Relaxed crystal structures

MnZr2Se4 (C2/m), relaxed in r2SCAN:
{"group": "C2/m", "cell": {"a": 14.277, "b": 3.759, "c": 6.527, "beta": 117}, "sites": [["Mn", "2a", 0, 0, 0], ["Zr", "4i", 0.2517, 0, 0.2373], ["Se", "4i", 0.1175, 0, 0.7833], ["Se", "4i", 0.3765, 0, 0.7083]]}

Mn3FeS6 (R-3), relaxed in r2SCAN:
{"group": "R-3", "cell": {"a": 6.015, "c": 16.932}, "sites": [["Mn", "3a", 0, 0, 0], ["Mn", "6c", 0, 0, 0.3254], ["Fe", "3b", 0, 0, 0.5], ["S", "18f", 0.0143, 0.3461, 0.2535]]}

Mn3FeS6 (P1), relaxed in r2SCAN:
{"group": "P1", "cell": {"a": 6.684, "b": 3.657, "c": 8.052, "alpha": 91.26, "beta": 109.49, "gamma": 91.11}, "sites": [["Fe", "1a", 0.7275, 0, 0.182], ["Mn", "1a", 0.2454, 0.5059, 0.1836], ["Mn", "1a", 0.3567, -0.0409, 0.7749], ["Mn", "1a", 0.8622, 0.4696, 0.782], ["S", "1a", 0.1144, -0.0015, -0.0402], ["S", "1a", 0.6124, 0.5006, -0.0327], ["S", "1a", 0.4955, 0.0128, 0.3325], ["S", "1a", 0.9728, 0.5077, 0.3261], ["S", "1a", 0.6188, 0.9528, 0.6133], ["S", "1a", 0.1104, 0.4474, 0.6014]]}

CuMnGaS3 (Cm), relaxed in r2SCAN:
{"group": "Cm", "cell": {"a": 12.643, "b": 3.772, "c": 5.437, "beta": 115.43}, "sites": [["Cu", "2a", 0, 0, 0], ["Mn", "2a", 0.3341, 0, 0.3293], ["Ga", "2a", 0.6611, 0, 0.6416], ["S", "2a", 0.1595, 0, 0.8954], ["S", "2a", 0.5026, 0, 0.2397], ["S", "2a", 0.8321, 0, 0.5958]]}

CuMnGaS3 (I-42d), relaxed in r2SCAN:
{"group": "I-42d", "cell": {"a": 5.363, "c": 32.401}, "sites": [["Mn", "4a", 0, 0, 0], ["Mn", "4b", 0, 0, 0.5], ["Cu", "8c", 0, 0, 0.334], ["Ga", "8c", 0, 0, 0.1646], ["S", "8d", 0.2536, 0.25, 0.125], ["S", "16e", 0.2478, 0.746, 0.0447]]}

Mn2InCr3Se8 (R-3m), relaxed in r2SCAN:
{"group": "R-3m", "cell": {"a": 7.613, "c": 18.903}, "sites": [["Mn", "6c", 0, 0, 0.3738], ["In", "3a", 0, 0, 0], ["Cr", "9d", 0.5, 0, 0.5], ["Se", "6c", 0, 0, 0.239], ["Se", "18h", 0.1578, 0.8422, 0.0922]]}

Mn2InCr3Se8 (R-3m), relaxed in HSE06:
{"group": "R-3m", "cell": {"a": 7.632, "c": 18.94}, "sites": [["Mn", "6c", 0, 0, 0.3742], ["In", "3a", 0, 0, 0], ["Cr", "9d", 0.5, 0, 0.5], ["Se", "6c", 0, 0, 0.2381], ["Se", "18h", 0.1563, 0.8437, 0.0925]]}

Cu4MnS4 (I-42m), relaxed in r2SCAN:
{"group": "I-42m", "cell": {"a": 5.347, "c": 10.594}, "sites": [["Cu", "4c", 0, 0.5, 0], ["Cu", "4e", 0, 0, 0.2545], ["Mn", "2a", 0, 0, 0], ["S", "8i", 0.2481, 0.2481, 0.126]]}
